Relaxed surfaces of Zr4BN3 (C2/m)

Miller indices refer to the conventional cell with roughly a = 10.9 Å, b = 3.3 Å, c = 5.7 Å, beta = 100.0°. A slab's termination, or an adsorbate's site, needn't be the most stable one. Unless it was free, the lattice is the bulk crystal's, which may come from another functional.

A (101) slab (5 B, 15 N and 20 Zr atoms), relaxed in r2SCAN:
40
Lattice="3.297 0 0 0 13.1785 0 0 0 24.3596" pbc="T T F"
B 0 9.881 7.421
N 0 6.485 7.544
N 0 0.109 7.561
N 0 3.252 7.57
Zr 1.649 4.906 7.638
Zr 1.649 8.15 7.598
Zr 1.649 11.599 7.595
Zr 1.649 1.671 7.7
N 1.649 1.604 9.796
N 1.649 8.262 9.757
Zr 0 9.886 9.816
N 1.649 11.525 9.77
B 1.649 4.922 9.858
Zr 0 6.581 9.9
Zr 0 13.149 9.894
Zr 0 3.276 9.965
Zr 1.649 8.214 12.144
N 0 9.822 12.101
Zr 1.649 1.663 12.206
Zr 1.649 4.951 12.216
N 0 6.583 12.18
Zr 1.649 11.502 12.154
B 0 13.172 12.18
N 0 3.343 12.258
Zr 0 9.889 14.394
Zr 0 0.016 14.466
Zr 0 3.279 14.544
Zr 0 6.584 14.459
B 1.649 8.243 14.502
N 1.649 1.64 14.59
N 1.649 4.903 14.602
N 1.649 11.561 14.564
Zr 1.649 8.259 16.722
Zr 1.649 11.495 16.66
Zr 1.649 1.566 16.765
Zr 1.649 5.016 16.761
N 0 6.68 16.816
N 0 9.913 16.789
N 0 13.056 16.799
B 0 3.284 16.939

A (101) slab with N6Zr8 beyond the crystal's formula (8 B, 30 N and 40 Zr atoms), relaxed in r2SCAN:
78
Lattice="6.5941 0 0 0 13.1785 0 0 0 24.3596" pbc="T T F"
B 3.297 9.876 7.382
N 0 0.061 7.512
N 0 6.524 7.499
N 3.297 6.547 7.534
N 3.297 0.034 7.565
N 0 3.244 7.569
N 3.297 3.243 7.557
Zr 1.641 4.89 7.628
Zr 4.953 4.89 7.628
Zr 1.7 8.086 7.625
Zr 4.894 8.086 7.625
Zr 1.698 11.652 7.633
Zr 4.896 11.652 7.633
Zr 1.641 1.662 7.701
Zr 4.954 1.662 7.701
N 1.647 1.616 9.81
N 4.947 1.616 9.81
N 1.645 8.253 9.787
N 4.949 8.253 9.787
Zr 3.297 9.884 9.79
N 1.649 11.523 9.807
N 4.945 11.523 9.807
Zr 3.297 3.281 9.944
B 1.648 4.922 9.858
B 4.946 4.922 9.858
Zr 0 6.592 9.887
Zr 3.297 6.588 9.911
Zr 0 9.876 9.87
Zr 0 13.138 9.881
Zr 3.297 13.146 9.895
Zr 0 3.282 9.951
N 0 9.837 12.093
N 3.297 9.831 12.107
Zr 1.65 1.666 12.206
Zr 4.944 1.666 12.206
Zr 1.649 4.954 12.208
Zr 4.945 4.954 12.208
N 0 6.583 12.18
N 3.297 6.583 12.18
Zr 1.649 8.211 12.151
Zr 4.945 8.211 12.151
Zr 1.65 11.499 12.154
Zr 4.944 11.499 12.154
B 0 13.172 12.18
B 3.297 13.172 12.18
N 0 3.328 12.267
N 3.297 3.334 12.252
Zr 3.297 6.577 14.449
Zr 0 9.884 14.409
Zr 3.297 9.884 14.415
Zr 0 0.027 14.479
Zr 3.297 0.019 14.464
Zr 0 3.29 14.49
Zr 0 6.573 14.473
B 1.648 8.243 14.501
B 4.946 8.243 14.501
N 1.647 11.549 14.55
N 4.947 11.549 14.55
N 1.649 1.642 14.552
N 4.945 1.642 14.552
Zr 3.297 3.281 14.57
N 1.645 4.913 14.573
N 4.949 4.913 14.573
Zr 1.698 1.513 16.727
Zr 4.896 1.513 16.727
Zr 1.7 5.079 16.735
Zr 4.894 5.079 16.735
Zr 1.641 8.275 16.732
Zr 4.953 8.275 16.732
Zr 1.641 11.503 16.659
Zr 4.954 11.503 16.659
N 3.297 6.618 16.825
N 0 9.921 16.79
N 3.297 9.922 16.803
N 0 13.104 16.847
N 3.297 13.131 16.794
N 0 6.641 16.861
B 3.297 3.289 16.978

A (101) slab with N6Zr8 beyond the crystal's formula (3 B, 15 N and 20 Zr atoms), relaxed in r2SCAN:
38
Lattice="3.297 0 0 0 13.1785 0 0 0 24.3596" pbc="T T F"
N 0 0.007 7.528
N 0 6.561 7.508
N 0 3.237 7.575
Zr 1.649 4.912 7.615
Zr 1.649 8.1 7.635
Zr 1.649 11.65 7.648
Zr 1.649 1.633 7.694
N 1.649 1.622 9.808
B 1.649 4.924 9.846
N 1.649 8.255 9.827
N 1.649 11.511 9.842
Zr 0 3.286 9.928
Zr 0 6.621 9.876
Zr 0 9.868 9.865
Zr 0 13.124 9.875
Zr 1.649 8.205 12.144
N 0 9.836 12.131
Zr 1.649 1.666 12.206
N 0 3.329 12.229
Zr 1.649 4.961 12.215
N 0 6.583 12.18
Zr 1.649 11.499 12.154
B 0 13.172 12.18
Zr 0 9.879 14.432
Zr 0 0.041 14.484
N 1.649 1.655 14.518
Zr 0 3.297 14.494
N 1.649 4.911 14.532
Zr 0 6.544 14.484
B 1.649 8.241 14.514
N 1.649 11.543 14.552
Zr 1.649 1.515 16.712
Zr 1.649 5.065 16.724
Zr 1.649 8.253 16.745
Zr 1.649 11.532 16.665
N 0 9.928 16.785
N 0 13.158 16.832
N 0 6.605 16.852

A (101) slab with BNZr4 beyond the crystal's formula (10 B, 28 N and 40 Zr atoms), relaxed in r2SCAN:
78
Lattice="3.297 0 0 0 26.357 0 0 0 24.3596" pbc="T T F"
B 0 9.914 7.4
N 0 3.217 7.513
Zr 1.649 4.689 7.521
Zr 1.649 8.304 7.535
B 0 23.028 7.477
N 0 0.033 7.567
Zr 1.649 11.665 7.61
N 0 13.317 7.553
N 0 16.457 7.611
N 0 19.662 7.607
Zr 1.649 24.739 7.625
Zr 1.649 1.591 7.695
Zr 1.649 14.859 7.717
Zr 1.649 18.093 7.69
Zr 1.649 21.313 7.658
N 1.649 8.29 9.721
N 1.649 1.578 9.8
B 1.649 4.932 9.758
Zr 0 9.898 9.792
N 1.649 11.553 9.777
N 1.649 14.802 9.819
N 1.649 21.429 9.819
N 1.649 24.68 9.804
Zr 0 3.274 9.912
Zr 0 6.607 9.874
Zr 0 13.169 9.896
B 1.649 18.104 9.907
Zr 0 23.044 9.868
Zr 0 26.302 9.9
Zr 0 16.464 10.004
Zr 0 19.762 9.978
Zr 1.649 4.948 12.136
N 0 6.595 12.093
Zr 1.649 8.23 12.079
N 0 9.835 12.081
Zr 1.649 11.512 12.129
Zr 1.649 1.664 12.166
N 0 3.342 12.207
B 0 13.172 12.18
Zr 1.649 14.831 12.231
Zr 1.649 21.396 12.224
N 0 23.002 12.152
Zr 1.649 24.68 12.193
B 0 26.35 12.18
N 0 16.508 12.278
Zr 1.649 18.114 12.28
N 0 19.749 12.267
Zr 0 6.581 14.382
Zr 0 9.88 14.355
Zr 0 23.07 14.447
Zr 0 0.042 14.46
Zr 0 3.3 14.492
N 1.649 4.915 14.541
B 1.649 8.24 14.452
N 1.649 11.542 14.541
Zr 0 13.175 14.464
Zr 0 19.736 14.485
N 1.649 1.664 14.555
N 1.649 14.791 14.582
Zr 0 16.445 14.568
N 1.649 18.054 14.639
B 1.649 21.412 14.601
N 1.649 24.766 14.56
Zr 1.649 11.484 16.643
Zr 1.649 1.605 16.735
Zr 1.649 5.03 16.701
Zr 1.649 8.25 16.669
N 0 9.887 16.748
Zr 1.649 14.678 16.75
Zr 1.649 24.753 16.664
N 0 6.682 16.753
N 0 13.027 16.806
Zr 1.649 18.04 16.825
Zr 1.649 21.654 16.838
N 0 23.127 16.847
N 0 26.31 16.793
B 0 3.316 16.883
B 0 16.43 16.96

A (101) slab with N8Zr12 beyond the crystal's formula (8 B, 32 N and 44 Zr atoms), relaxed in r2SCAN:
84
Lattice="3.297 0 0 0 26.357 0 0 0 26.6947" pbc="T T F"
N 0 3.113 7.459
Zr 1.649 4.545 7.454
N 0 16.532 7.55
N 0 19.839 7.535
N 0 26.207 7.498
Zr 1.649 18.187 7.642
Zr 1.649 1.464 7.669
Zr 1.649 15.089 7.713
Zr 1.649 21.304 7.683
Zr 1.649 24.733 7.65
B 1.649 4.942 9.69
N 1.649 1.55 9.802
Zr 0 3.246 9.833
Zr 0 6.68 9.789
N 1.649 14.8 9.807
N 1.649 8.317 9.893
N 1.649 11.47 9.885
Zr 0 13.064 9.86
B 1.649 18.133 9.897
Zr 0 19.802 9.933
N 1.649 21.434 9.89
Zr 0 23.034 9.916
N 1.649 24.654 9.873
Zr 0 26.249 9.864
Zr 0 9.896 10.019
Zr 0 16.477 9.957
Zr 1.649 1.66 12.116
Zr 1.649 4.937 12.068
N 0 6.579 12.074
N 0 9.828 12.112
N 0 3.319 12.157
Zr 1.649 8.163 12.207
B 0 13.179 12.151
Zr 1.649 14.862 12.166
Zr 1.649 18.123 12.222
Zr 1.649 21.382 12.211
N 0 23.016 12.182
Zr 1.649 24.666 12.166
B 0 26.339 12.179
Zr 1.649 11.525 12.258
N 0 16.514 12.273
N 0 19.755 12.26
N 1.649 1.645 14.435
N 1.649 4.886 14.422
Zr 0 9.875 14.436
Zr 0 0.018 14.484
Zr 0 3.277 14.473
Zr 0 6.538 14.529
B 1.649 8.221 14.544
Zr 0 13.237 14.488
N 1.649 18.081 14.538
B 1.649 21.418 14.516
Zr 0 23.091 14.528
N 1.649 24.741 14.513
N 1.649 11.572 14.583
N 1.649 14.821 14.621
Zr 0 16.463 14.627
Zr 0 19.74 14.579
Zr 1.649 4.923 16.738
Zr 1.649 11.504 16.676
Zr 1.649 1.598 16.761
B 0 3.267 16.798
Zr 1.649 8.336 16.835
N 0 9.93 16.81
N 0 13.083 16.802
Zr 1.649 21.508 16.831
N 0 23.103 16.822
Zr 1.649 24.723 16.779
N 0 26.323 16.805
N 0 6.6 16.888
Zr 1.649 14.72 16.906
Zr 1.649 18.154 16.861
N 0 19.85 16.893
B 0 16.458 17.005
Zr 0 0.096 19.012
Zr 0 6.311 18.982
Zr 0 19.936 19.026
Zr 0 23.024 19.045
Zr 0 3.213 19.053
N 1.649 4.868 19.145
N 1.649 1.561 19.16
Zr 0 16.855 19.241
N 1.649 18.287 19.235
N 1.649 21.55 19.197

A (101) slab with N4Zr8 beyond the crystal's formula (8 B, 28 N and 40 Zr atoms), relaxed in r2SCAN:
76
Lattice="6.5941 0 0 0 13.1785 0 0 0 24.3596" pbc="T T F"
B 0 9.859 7.4
N 3.297 0.038 7.518
N 3.297 3.256 7.548
N 0 6.547 7.509
N 0 0.014 7.553
N 0 3.272 7.553
Zr 1.584 4.811 7.598
Zr 5.01 4.811 7.598
Zr 1.566 8.145 7.605
Zr 5.028 8.145 7.605
Zr 1.603 11.656 7.635
Zr 4.991 11.656 7.635
Zr 1.667 1.64 7.702
Zr 4.927 1.64 7.702
N 1.649 1.609 9.815
N 4.945 1.609 9.815
B 1.654 4.928 9.838
B 4.94 4.928 9.838
N 1.652 8.27 9.789
N 4.942 8.27 9.789
Zr 0 9.87 9.81
N 1.654 11.522 9.81
N 4.94 11.522 9.81
Zr 0 3.287 9.946
Zr 3.297 3.291 9.943
Zr 0 6.597 9.893
Zr 3.297 9.853 9.895
Zr 3.297 13.139 9.891
Zr 0 13.15 9.895
Zr 3.297 6.625 9.957
N 0 9.836 12.117
N 3.297 9.839 12.106
Zr 1.646 1.659 12.194
Zr 4.948 1.659 12.194
N 0 3.329 12.242
Zr 1.632 4.943 12.205
Zr 4.962 4.943 12.205
N 0 6.583 12.18
N 3.297 6.583 12.18
Zr 1.632 8.222 12.155
Zr 4.962 8.222 12.155
Zr 1.646 11.506 12.166
Zr 4.948 11.506 12.166
B 0 13.172 12.18
B 3.297 13.172 12.18
N 3.297 3.326 12.254
Zr 3.297 6.54 14.403
Zr 0 9.878 14.414
Zr 3.297 9.874 14.416
Zr 0 0.015 14.465
Zr 3.297 0.026 14.469
N 1.654 1.643 14.549
N 4.94 1.643 14.549
Zr 0 3.295 14.549
Zr 3.297 3.312 14.465
Zr 0 6.568 14.466
B 1.654 8.237 14.522
B 4.94 8.237 14.522
N 1.649 11.556 14.545
N 4.945 11.556 14.545
N 1.652 4.895 14.571
N 4.942 4.895 14.571
Zr 1.603 1.509 16.725
Zr 4.991 1.509 16.725
Zr 1.667 11.525 16.658
Zr 4.927 11.525 16.658
Zr 1.566 5.02 16.755
Zr 5.028 5.02 16.755
Zr 1.584 8.354 16.762
Zr 5.01 8.354 16.762
N 0 9.893 16.807
N 3.297 9.909 16.812
N 3.297 13.127 16.842
N 0 13.151 16.807
N 0 6.618 16.851
B 0 3.306 16.96
